Relaxed structures: amorphous SiO2/HfO2 with an oxide layer of 75% Te and 25% Al

Each slab has the added oxide between SiO2 below and HfO2 above. Learned potentials melted, quenched and relaxed it. DFT then relaxed only its middle, for up to 12 steps.

A slab (Al2Hf24O111Si24Te6), relaxed in r2SCAN:
167
Lattice="10.5 0 0 0 10.5 0 0 0 30" pbc="T T F"
O 5.556 5.339 5.463
O 2.915 6.08 5.489
O 3.831 10.454 5.502
O 4.749 7.971 5.583
O 6.627 9.704 5.606
O 1.243 9.675 5.737
O 7.293 3.114 6.015
Si 4.431 6.442 5.968
O 9.223 9.119 6.005
Si 5.069 9.499 6.042
O 1.045 4.351 6.123
O 0.517 7.113 6.122
Si 2.395 0.167 6.3
O 1.891 1.73 6.355
O 9.864 2.401 6.426
Si 1.555 5.878 6.379
Si 6.113 4.17 6.461
Si 0.204 8.68 6.513
Si 7.862 9.688 6.683
Si 0.844 2.901 6.86
O 4.822 3.277 6.933
Si 8.362 2.306 6.992
O 8.015 0.734 7.171
O 4.457 6.346 7.582
O 5.171 9.845 7.641
O 6.718 4.893 7.8
O 2.683 10.059 7.787
O 7.599 8.615 7.898
O 1.917 5.953 7.96
O 0.293 8.938 8.12
Si 4.509 2.993 8.513
O 8.348 3.036 8.463
O 0.941 3.118 8.473
Si 3.371 5.82 8.645
Si 4.021 10.445 8.622
O 3.85 1.557 8.712
Si 7.117 3.914 9.043
O 3.652 4.265 9.062
O 5.879 2.921 9.354
Si 7.931 8.372 9.411
O 8.296 6.802 9.573
Si 0.198 8.957 9.74
O 3.552 6.877 9.924
O 9.124 9.271 10.021
O 3.994 9.608 10.005
Si 0.853 3.361 10.076
O 6.581 8.646 10.227
O 0.544 7.473 10.304
O 1.037 10.215 10.344
O 7.496 4.498 10.462
O 1.214 4.895 10.469
O 1.857 2.246 10.721
O 9.926 3.078 10.83
Si 8.102 5.903 10.9
Si 3.688 8.233 10.881
Si 0.541 6.149 11.283
Si 1.421 0.843 11.447
O 9.497 5.762 11.636
Si 6.477 8.073 11.727
O 2.47 8.493 11.836
O 6.955 6.521 11.856
O 4.902 8.069 12.01
Si 9.612 2.43 12.294
O 2.685 0.498 12.434
O 0.14 1.177 12.391
O 8.055 1.979 12.36
O 7.576 8.852 12.567
O 1.187 6.399 12.718
O 5.926 0.514 12.813
O 10.338 8.958 12.906
Te 4.236 1.539 12.986
Al 1.365 8.096 13.096
Si 7.296 1.108 13.505
Si 8.875 9.108 13.512
O 9.82 3.399 13.582
Te 5.056 5.051 14
O 8.401 0.071 14.083
O 3.974 3.56 14.078
O 4.109 0.763 14.671
O 6.761 2.025 14.746
O 3.832 6.325 14.669
O 8.781 7.965 14.664
O 2.007 8.426 14.735
Te 10.033 4.196 15.337
O 6.039 4.77 15.588
Te 3.613 8.108 15.572
O 0.91 3.234 15.944
Te 2.877 1.303 16.337
Te 7.824 8.075 16.31
Hf 6.545 2.968 16.421
O 8.639 3.313 16.436
O 4.341 2.51 16.812
O 8.904 6.656 16.844
O 8.695 9.691 16.768
O 2.982 7.173 17.044
O 3.474 10.126 17.074
O 7.098 1.997 18.112
O 2.193 1.758 18.191
O 5.085 4.718 18.513
O 7.734 4.782 18.529
O 7.649 8.125 18.512
O 9.946 1.223 18.602
O 2.567 4.716 18.584
O 10.248 4.737 18.593
Hf 3.82 6.365 18.733
O 10.272 8.227 18.687
O 4.773 8.325 18.672
Hf 9.069 9.875 18.742
Hf 8.928 3.082 18.767
Hf 3.75 3.046 18.904
Hf 8.984 6.425 18.907
O 4.654 1.127 18.957
Al 3.968 9.969 18.956
O 2.317 9.913 19.699
Hf 1.082 1.303 19.947
Hf 1.155 4.731 20.043
O 2.333 6.734 20.011
O 7.511 10.161 19.971
Hf 6.324 1.327 20.054
Hf 6.448 4.76 20.097
Hf 6.297 8.252 20.074
Hf 1.11 8.316 20.154
O 2.315 2.933 20.381
O 7.63 2.98 20.353
O 10.316 2.999 20.445
O 7.564 6.515 20.392
O 5.066 3.093 20.533
O 5.042 6.475 20.478
O 10.355 10.043 20.54
O 10.347 6.462 20.556
O 5.04 9.909 20.588
O 0.96 1.256 22.195
O 6.21 1.256 22.193
O 0.961 4.756 22.197
O 6.211 4.757 22.195
O 0.964 8.251 22.2
O 6.211 8.254 22.196
O 3.683 1.264 22.389
O 8.932 1.255 22.387
O 3.682 4.766 22.391
O 8.934 4.759 22.391
O 3.683 8.261 22.391
O 8.935 8.255 22.39
Hf 4.798 3.014 22.677
Hf 10.048 3.007 22.678
Hf 4.801 6.513 22.679
Hf 10.052 6.507 22.683
Hf 4.798 10.012 22.677
Hf 10.049 10.006 22.678
Hf 2.213 1.262 23.779
Hf 7.46 1.255 23.778
Hf 2.212 4.763 23.783
Hf 7.463 4.756 23.78
Hf 2.215 8.26 23.784
Hf 7.464 8.255 23.78
O 0.917 3.012 24.153
O 3.359 3.014 24.203
O 6.167 3.01 24.151
O 8.608 3.004 24.201
O 0.921 6.507 24.158
O 3.364 6.514 24.21
O 6.171 6.508 24.153
O 8.613 6.508 24.208
O 0.917 10.012 24.153
O 3.359 10.013 24.202
O 6.165 10.01 24.152
O 8.608 10.006 24.202

A slab (Al2Hf24O111Si24Te6), relaxed in r2SCAN:
167
Lattice="10.5 0 0 0 10.5 0 0 0 30" pbc="T T F"
O 7.792 6.409 5.436
O 9.318 0.576 5.549
O 5.131 6.697 5.544
O 4.4 3.028 5.626
O 6.5 4.325 5.589
O 0.735 9.336 5.573
O 9.634 3.344 5.72
O 1.735 3.892 5.811
O 2.828 7.731 5.833
O 7.236 1.981 5.874
O 10.344 5.91 5.927
Si 6.416 5.857 6.01
Si 8.843 1.992 6.209
Si 5.953 2.95 6.191
O 9.013 8.357 6.189
Si 0.259 4.372 6.33
Si 9.833 9.723 6.286
Si 9.035 6.769 6.391
Si 2.049 9.017 6.431
Si 3.193 3.701 6.539
O 2.794 10.474 6.538
Si 3.943 6.858 6.646
O 3.531 5.275 7.02
O 6.294 5.914 7.64
O 3.059 2.506 7.661
O 9.304 1.963 7.778
O 5.747 2.725 7.78
Si 2.815 0.906 7.891
O 4.352 7.884 7.883
O 1.593 8.544 7.913
O 9.842 10.011 7.886
O 0.318 4.396 7.957
O 8.743 6.346 7.964
Si 10.226 0.905 8.612
O 1.346 0.961 8.582
Si 7.461 5.685 8.742
O 3.918 0.04 8.776
O 7.516 4.09 9.059
Si 4.294 8.962 9.139
Si 6.274 3.049 9.257
O 1.529 6.385 9.339
Si 0.637 5.039 9.389
Si 1.631 7.999 9.422
O 5.706 8.954 9.935
O 9.801 1.093 10.136
O 6.822 1.762 10.073
O 4.997 3.632 10.102
O 6.996 6.331 10.136
O 3.066 8.413 10.066
O 1.424 3.885 10.213
O 0.417 8.689 10.217
O 9.814 5.438 10.268
O 8.311 8.883 10.805
Si 6.726 8.97 11.211
Si 9.827 8.776 11.406
Si 9.897 1.206 11.738
Si 6.858 1.477 11.681
Si 4.772 3.716 11.72
Si 6.774 6.123 11.742
Si 1.472 3.616 11.807
Si 9.766 5.777 11.865
O 6.513 10.41 11.96
O 0.641 2.221 12.141
O 3.136 3.641 12.131
O 5.533 5.124 12.135
O 8.405 1.748 12.216
O 10.02 7.355 12.201
O 6.452 7.669 12.179
O 5.706 2.477 12.324
O 8.204 5.516 12.32
O 10.101 10.158 12.257
O 0.497 4.824 12.474
O 1.657 8.16 14.906
Te 9.003 3.805 15.213
Te 1.543 6.378 15.443
Te 8.348 10.472 15.558
O 0.244 3.502 15.841
O 9.337 8.832 15.875
O 0.255 0.574 16.025
O 6.876 9.391 16.02
O 8.586 5.348 16.134
O 8.265 2.412 16.22
O 3.157 5.961 16.345
Te 4.281 3.495 16.54
O 5.907 4.478 16.55
Hf 0.84 9.225 16.612
Al 0.646 2.079 16.889
O 4.943 1.806 16.986
O 0.925 6.961 17.104
O 2.72 9.602 17.142
O 2.338 2.176 17.17
Te 4.617 8.359 17.217
O 8.34 0.314 17.443
O 6.32 7.427 17.61
Hf 7.215 5.439 17.775
Hf 8.173 8.627 17.771
Al 8.491 2.014 18.094
Hf 3.43 0.833 18.166
O 3.88 4.209 18.293
O 10.264 2.025 18.432
O 8.092 3.745 18.435
O 10.343 9.058 18.355
Hf 2.498 5.847 18.536
O 8.561 6.84 18.514
O 4.922 9.739 18.53
O 3.807 7.496 18.703
O 0.904 4.583 18.918
O 1.789 0.286 19.537
O 4.146 1.793 19.64
O 7.688 9.076 19.626
O 7.683 1.673 19.671
O 6.719 5.428 19.758
O 1.008 6.965 19.782
O 3.106 5.356 20.341
Hf 0.646 9.006 20.261
Hf 0.597 1.713 20.396
Hf 7.768 3.717 20.45
Hf 4.033 3.542 20.467
Hf 7.809 7.082 20.518
Hf 4.504 9.006 20.565
Te 0.573 5.317 20.678
O 9.097 5.399 20.695
O 9.893 0.114 20.775
Hf 7.697 0.169 20.921
O 2.228 2.828 21.11
O 9.545 2.885 21.135
O 5.924 7.759 21.109
O 2.555 8.688 21.089
O 5.779 10.395 21.104
O 5.946 3.248 21.162
O 9.502 8.044 21.17
O 0.711 1.412 22.77
O 4.208 1.413 22.769
O 7.709 1.414 22.771
O 0.711 6.664 22.761
O 4.211 6.665 22.761
O 7.712 6.665 22.763
O 0.711 3.939 22.959
O 4.207 3.939 22.956
O 7.709 3.941 22.959
O 0.71 9.191 22.959
O 4.215 9.192 22.958
O 7.714 9.194 22.956
Hf 5.958 2.825 23.249
Hf 2.463 8.076 23.242
Hf 5.964 8.076 23.242
Hf 9.461 8.076 23.245
Hf 2.459 2.822 23.252
Hf 9.459 2.824 23.25
Hf 0.712 5.412 24.347
Hf 4.21 5.412 24.345
Hf 7.71 5.413 24.347
Hf 0.711 0.159 24.353
Hf 4.213 0.16 24.352
Hf 7.712 0.16 24.353
O 2.458 1.453 24.727
O 5.956 1.457 24.725
O 9.462 1.455 24.725
O 2.459 6.705 24.714
O 5.961 6.708 24.716
O 9.463 6.706 24.719
O 2.461 4.263 24.776
O 5.958 4.267 24.771
O 9.459 4.265 24.774
O 2.463 9.51 24.772
O 5.965 9.513 24.774
O 9.459 9.511 24.777

A slab (Al2Hf24O111Si24Te6), relaxed in r2SCAN:
167
Lattice="10.5 0 0 0 10.5 0 0 0 30" pbc="T T F"
O 3.676 7.601 5.372
O 3.082 10.198 5.506
O 5.307 5.463 5.588
O 2.122 2.226 5.669
O 2.661 4.949 5.663
O 0.123 4.007 5.864
O 5.762 9.239 5.879
Si 3.829 6.07 5.969
O 0.396 0.261 6.097
O 7.866 4.524 6.121
O 7.292 7.121 6.112
Si 4.127 9.036 6.051
Si 1.979 0.696 6.245
O 8.884 2.026 6.222
Si 1.704 3.715 6.226
O 8.358 9.813 6.176
Si 9.169 3.607 6.546
Si 6.698 5.622 6.468
Si 7.172 8.71 6.545
Si 9.377 0.523 6.674
O 3.804 6.419 7.552
O 4.008 9.13 7.668
O 2.336 0.606 7.839
O 1.901 3.538 7.828
O 6.119 5.39 8.02
O 9.402 3.874 8.131
O 7.287 8.563 8.179
O 9.405 0.626 8.301
O 8.967 6.445 8.415
Si 4.685 5.792 8.743
Si 3.455 10.267 8.663
Si 9.754 5.168 9.036
O 0.86 5.498 9.088
Si 8.414 7.812 9.089
O 4.608 0.813 9.186
Si 2.029 4.339 9.207
O 9.708 8.752 9.341
O 3.605 4.716 9.351
Si 9.631 10.347 9.668
O 2.807 9.399 9.887
O 4.996 6.809 9.959
O 0.433 0.373 10.455
O 1.599 3.441 10.5
O 9.246 4.867 10.54
O 7.692 7.468 10.461
O 8.384 0.133 10.609
Si 4.924 1.089 10.837
O 4.704 2.704 11.129
O 6.242 0.432 11.421
Si 3 9.447 11.498
Si 4.726 6.788 11.558
O 3.764 0.348 11.735
O 4.111 5.348 11.924
Si 7.618 7.471 12.044
O 3.784 8.068 11.961
Si 7.792 0.045 12.133
Si 0.462 0.281 12.086
Si 1.367 3.277 12.089
Si 9.247 4.963 12.146
Si 4.288 3.767 12.312
O 6.144 6.837 12.393
O 1.632 9.649 12.374
O 0.841 1.819 12.562
O 0.252 4.405 12.646
O 8.86 6.519 12.579
O 7.557 8.956 12.666
O 8.153 4.023 12.815
O 9.589 10.365 12.78
O 2.772 3.453 12.868
O 7.536 1.147 13.338
O 5.404 3.649 13.446
Hf 7.116 2.876 14.03
O 9.054 2.77 15.115
Te 6.163 7.537 15.193
O 5.606 1.728 15.329
O 7.644 6.369 15.322
Te 0.247 3.394 15.39
Te 9.666 8.603 15.621
O 4.966 6.258 15.746
O 0.934 8.115 15.919
O 10.159 5.086 16.027
O 6.863 3.875 16.161
O 2.331 5.717 16.52
O 9.981 10.295 16.602
O 6.658 8.512 16.726
Te 5.621 2.573 16.941
Hf 8.199 5.243 16.981
Al 3.982 5.636 17.01
Te 2.583 0.015 17.128
O 9.287 7.484 17.092
O 3.596 8.971 17.137
O 0.174 2.601 17.161
O 4.147 3.834 17.216
Hf 0.801 6.492 17.328
Te 8.795 1.074 17.461
O 3.761 1.379 17.751
O 7.15 6.205 18.218
O 7.967 10.153 18.448
O 4.449 6.462 18.541
O 8.2 3.436 18.585
O 9.826 5.432 18.633
Hf 7.096 8.178 18.728
O 1.8 4.431 18.925
O 1.766 7.23 18.904
O 2.084 10.055 18.901
O 9.709 1.275 19.131
Hf 0.101 3.323 19.226
Hf 3.489 8.338 19.24
O 5.373 9.199 19.201
Hf 3.386 3.068 19.327
O 5.545 3.88 19.371
O 8.929 8.185 19.713
Si 7.039 3.292 19.756
O 1.608 2.044 19.899
O 6.885 1.734 20.148
Hf 5.278 5.775 20.385
Hf 9.026 10.123 20.355
Hf 5.454 0.279 20.53
O 4.036 1.651 20.487
Hf 1.84 5.875 20.538
Hf 9 6.219 20.512
O 6.85 6.975 20.532
Al 1.983 0.365 20.655
O 3.618 6.986 20.808
O 0.039 4.298 20.939
O 3.545 4.41 20.887
O 7.413 4.389 20.908
O 3.498 9.694 20.909
O 7.175 9.691 21.016
O 0.39 9.947 20.956
O 0.225 6.874 21.055
O 1.936 0.326 22.592
O 5.436 0.329 22.587
O 8.927 0.328 22.589
O 1.938 5.578 22.597
O 5.441 5.581 22.599
O 8.93 5.579 22.601
O 1.941 3.049 22.786
O 5.437 3.052 22.791
O 8.936 3.052 22.788
O 1.939 8.299 22.788
O 5.442 8.298 22.791
O 8.938 8.299 22.788
Hf 0.189 4.166 23.078
Hf 3.689 4.165 23.079
Hf 7.187 4.169 23.082
Hf 0.188 9.414 23.074
Hf 3.691 9.413 23.072
Hf 7.189 9.415 23.072
Hf 1.938 1.576 24.175
Hf 5.437 1.575 24.175
Hf 8.935 1.578 24.174
Hf 1.94 6.829 24.18
Hf 5.441 6.828 24.185
Hf 8.938 6.829 24.184
O 0.181 0.281 24.545
O 3.691 0.279 24.545
O 7.184 0.282 24.547
O 0.19 2.722 24.598
O 3.686 2.721 24.605
O 7.187 2.724 24.605
O 0.19 5.532 24.552
O 3.689 5.531 24.554
O 7.186 5.532 24.562
O 0.189 7.974 24.603
O 3.69 7.973 24.603
O 7.192 7.977 24.607

A slab (Al2Hf24O111Si24Te6), relaxed in r2SCAN:
167
Lattice="10.5 0 0 0 10.5 0 0 0 30" pbc="T T F"
O 2.317 4.683 5.478
O 10.159 4.002 5.641
O 4.77 3.497 5.672
O 4.715 6.122 5.749
O 7.372 3.883 6.03
Si 3.841 4.795 6.071
O 1.594 2.268 6.252
Si 1.159 3.825 6.267
O 6.919 7.622 6.283
O 6.469 1.469 6.504
O 2.811 0.039 6.624
Si 6.066 3.047 6.555
Si 8.874 3.632 6.592
O 8.157 9.908 6.625
Si 5.41 7.195 6.759
O 4.389 8.449 6.827
O 8.982 2.022 6.886
O 9.612 7.793 7.039
Si 7.846 0.887 7.181
Si 8.081 8.376 7.166
Si 2.26 1.358 7.401
Si 3.17 9.232 7.518
O 3.602 4.779 7.67
O 1.856 8.238 7.684
O 1.033 4.197 7.854
O 8.996 4.578 7.915
O 5.712 3.369 8.127
O 3.384 2.216 8.213
Si 0.318 7.854 8.16
O 5.585 6.609 8.274
O 1.217 0.791 8.504
Si 4.162 3.597 8.612
O 7.567 8.204 8.726
O 7.768 0.681 8.767
Si 10.361 4.846 8.768
O 0.245 6.421 8.933
O 3.718 9.927 8.894
O 10.392 9.069 9.136
Si 6.721 6.958 9.41
Si 0.374 0.037 9.649
O 7.437 5.567 9.877
O 5.659 0.939 10.066
O 10.312 3.955 10.088
O 3.886 4.236 10.101
O 9.897 1.16 10.199
Si 7.249 1.322 10.194
Si 4.346 0.031 10.263
O 7.554 2.977 10.4
O 6.284 7.576 10.836
O 1.274 10.043 10.92
O 3.363 1.041 11.041
Si 7.783 4.488 11.063
Al 10.267 2.561 11.182
O 1.673 5.602 11.173
O 4.369 9.22 11.21
Si 3.275 5.115 11.36
O 7.726 0.511 11.514
Te 0.08 6.537 11.608
O 4.034 6.549 11.586
Si 4.985 7.85 11.747
Si 1.999 0.661 11.812
O 9.182 5.265 11.763
O 1.332 2.165 11.925
O 6.931 4.621 12.425
O 9.129 2.469 12.537
O 3.284 4.203 12.646
Si 8.547 0.98 12.876
O 9.783 0.021 13.29
O 5.326 8.21 13.31
O 2.152 0.234 13.357
O 0.273 6.673 13.459
O 4.557 1.721 13.648
Hf 2.835 2.608 13.704
O 7.413 0.766 14.05
Si 7.121 4.821 14.052
Al 0.647 0.15 14.375
O 5.888 5.775 14.443
O 8.488 5.66 14.516
Te 6.613 8.902 14.543
O 0.224 4.351 14.62
O 0.954 1.876 14.827
O 6.995 3.405 14.793
Si 10.103 5.848 14.751
Hf 5.875 1.741 15.03
O 3.311 3.486 15.313
O 5.57 10.129 15.512
Si 0.267 3.089 15.649
O 0.577 9.583 15.731
Te 4.758 6.121 16.035
O 0.11 6.651 16.04
O 6.062 7.803 15.994
O 9.291 2.685 16.218
O 3.088 8.368 16.682
O 5.377 4.553 16.794
O 5.045 1.84 16.854
O 1.204 3.459 16.878
Hf 1.2 8.229 16.998
Hf 3.668 3.408 17.279
Te 8.143 3.725 17.429
Hf 4.836 8.966 17.559
O 2.932 5.24 17.763
O 5.096 6.917 17.869
O 7.471 2.213 18.199
O 3.971 0.043 18.47
Hf 1.111 4.707 18.502
O 1.361 9.8 18.506
O 6.491 9.86 18.497
O 9.617 4.124 18.575
O 1.097 6.8 18.669
Te 0.399 0.918 18.843
O 7.575 6.57 18.827
O 2.333 2.978 18.94
Hf 5.583 1.344 19.001
O 4.93 3.255 19.043
O 9.328 0.148 19.352
O 3.966 8.216 19.645
Hf 5.706 6.613 19.801
Hf 2.518 6.789 20.196
Hf 7.717 9.761 20.173
Hf 2.943 10.071 20.211
O 4.147 5.439 20.396
Te 8.656 6.29 20.375
O 9.04 8.136 20.427
O 1.301 0.966 20.515
Hf 3.521 3.399 20.461
O 6.722 0.991 20.638
O 4.032 1.358 20.57
O 1.602 4.877 20.557
O 6.866 5.207 20.748
O 6.431 8.248 20.771
O 1.678 8.467 20.815
O 2.696 3.102 22.369
O 7.947 3.099 22.372
O 2.691 6.609 22.367
O 7.943 6.598 22.371
O 2.698 10.1 22.365
O 7.949 10.094 22.373
O 0.17 3.102 22.561
O 5.423 3.1 22.566
O 0.167 6.603 22.561
O 5.418 6.601 22.563
O 0.172 10.101 22.56
O 5.423 10.1 22.566
Hf 1.287 8.352 22.849
Hf 6.538 1.349 22.859
Hf 1.288 1.351 22.85
Hf 1.284 4.854 22.852
Hf 6.535 4.852 22.857
Hf 6.536 8.35 22.856
Hf 3.951 3.099 23.953
Hf 9.203 3.099 23.954
Hf 3.948 6.602 23.951
Hf 9.201 6.6 23.953
Hf 3.951 10.099 23.951
Hf 9.206 10.097 23.952
O 2.659 1.353 24.322
O 7.912 1.352 24.328
O 2.656 4.856 24.322
O 7.909 4.852 24.327
O 7.909 8.349 24.329
O 2.658 8.357 24.323
O 5.099 1.349 24.379
O 10.352 1.349 24.374
O 5.096 4.851 24.379
O 10.35 4.851 24.376
O 5.099 8.348 24.379
O 10.351 8.351 24.376

A slab (Al2Hf24O111Si24Te6), relaxed in r2SCAN:
167
Lattice="10.5 0 0 0 10.5 0 0 0 30" pbc="T T F"
O 1.498 8.148 5.307
O 4.139 8.991 5.436
O 9.318 9.075 5.408
O 3.448 6.298 5.726
O 6.758 9.815 5.676
Si 2.994 7.885 5.91
Si 0.307 8.926 6.098
O 0.81 10.486 6.201
Si 8.231 9.89 6.335
Si 5.265 9.789 6.362
O 5.073 0.924 6.537
O 8.931 0.849 6.726
O 4.364 3.748 6.767
O 0.397 2.699 6.979
Si 3.603 5.219 6.987
Si 0.012 1.104 7.089
Si 4.455 2.186 7.374
O 2.082 4.79 7.418
O 2.825 8.132 7.517
O 10.45 8.149 7.516
O 2.952 1.601 7.572
O 5.263 8.869 7.74
O 8.076 9.159 7.768
Si 1.056 3.74 8.087
O 4.382 6.175 8.095
O 8.307 6.559 8.187
Si 9.045 8.014 8.346
Si 4.171 7.804 8.376
O 0.596 0.721 8.587
O 5.297 2.321 8.773
Si 2.056 1.378 8.905
O 6.665 4.502 8.888
O 10.365 4.466 8.894
O 1.802 2.94 9.293
Si 7.596 5.72 9.412
Si 5.728 3.567 9.773
O 3.857 8.192 9.915
O 2.978 0.616 9.983
O 9.108 8.294 9.952
O 6.687 9.396 10.233
Te 5.09 0.057 10.305
O 6.542 6.607 10.31
Si 9.923 4.158 10.441
O 4.711 4.681 10.443
O 8.533 4.981 10.498
O 8.822 0.273 10.815
O 9.881 2.589 10.841
Si 8.176 9.297 10.868
O 6.433 2.845 11.05
Si 5.475 5.878 11.313
Si 3.258 7.804 11.428
O 0.333 4.923 11.481
O 2.153 6.647 11.453
Si 9.868 1.164 11.658
O 0.74 0.306 11.815
O 4.578 7.031 12.02
O 5.101 0.098 12.083
O 2.798 9.177 12.096
O 2.705 4.071 12.204
Si 1.641 5.314 12.268
O 8.121 8.795 12.418
O 6.199 5.079 12.513
Si 6.278 3.446 12.593
Si 2.007 10.474 12.79
O 2.738 1.432 12.92
O 4.886 2.882 13.14
O 9.371 1.397 13.168
Si 3.275 2.906 13.203
O 7.485 3.099 13.544
O 1.378 5.653 13.823
Te 6.756 8.74 13.807
Si 8.933 2.638 14.099
O 10.049 3.759 14.098
O 1.768 9.983 14.285
O 2.912 3.499 14.694
O 7.061 10.281 14.749
O 7.743 7.595 14.855
Te 3.409 5.366 15.063
Al 0.383 4.887 15.182
O 10.253 9.029 15.55
O 8.629 2.097 15.627
O 9.735 6.074 15.823
Si 1.316 9.381 15.755
Al 9.166 7.764 15.872
O 2.088 7.983 16.137
O 4.76 4.85 16.243
O 1.978 5.362 16.291
O -0.001 3.853 16.684
Te 6.649 0.271 16.922
O 1.633 10.48 16.912
Te 9.702 2.224 17.2
O 5.73 9.162 17.205
O 8.415 10.359 17.466
O 8.758 7.536 17.587
Hf 9.114 5.476 17.72
Hf 2.032 7.013 17.932
Te 4.162 3.795 17.966
O 8.514 3.4 18.128
O 5.955 3.633 18.333
O 3.623 5.623 18.463
O 0.633 8.368 18.548
O 3.291 8.517 18.517
O 0.301 5.676 18.66
O 6.316 0.538 18.826
Hf 1.897 10.022 18.928
O 7.52 5.633 19.039
Hf 9.202 8.973 19.048
O 10.425 0.242 19.064
O 3.735 0.456 19.222
Hf 5.105 9.147 19.246
O 7.176 8.706 19.711
O 3.794 3.612 19.915
Hf 7.214 3.701 20.065
O 2.099 6.971 20.151
O 5.121 7.327 20.287
O 1.757 2.069 20.407
O 8.569 2.122 20.452
O 9.251 7.426 20.463
Hf 3.697 5.692 20.575
Hf 7.162 6.777 20.629
Hf 7.142 0.591 20.669
Hf 3.771 1.692 20.75
Hf 0.347 6.128 20.661
Hf 0.035 1.225 20.774
O 5.872 2.253 20.802
O 1.655 10.092 21.025
O 8.788 4.843 21.105
O 5.762 4.984 21.054
O 5.346 10.133 21.136
O 8.96 10.133 21.085
O 1.866 4.81 21.222
O 3.658 0.826 22.749
O 0.175 6.083 22.749
O 0.173 0.834 22.755
O 7.178 0.828 22.754
O 3.675 6.079 22.752
O 7.156 6.082 22.754
O 3.667 3.55 22.936
O 7.163 3.556 22.942
O 0.173 8.806 22.941
O 3.671 8.802 22.944
O 0.169 3.56 22.952
O 7.175 8.806 22.951
Hf 1.921 4.673 23.233
Hf 5.413 4.675 23.237
Hf 8.916 4.671 23.235
Hf 1.922 9.924 23.235
Hf 5.421 9.917 23.233
Hf 8.925 9.925 23.241
Hf 0.169 2.087 24.338
Hf 3.665 2.086 24.33
Hf 7.166 2.089 24.332
Hf 0.173 7.339 24.332
Hf 3.67 7.336 24.336
Hf 7.17 7.335 24.338
O 1.917 0.795 24.71
O 5.416 0.795 24.697
O 8.923 0.797 24.712
O 1.923 6.046 24.704
O 5.416 6.043 24.715
O 8.918 6.046 24.701
O 1.923 3.238 24.761
O 5.413 3.236 24.761
O 8.911 3.236 24.76
O 1.92 8.488 24.762
O 5.42 8.485 24.763
O 8.925 8.486 24.764
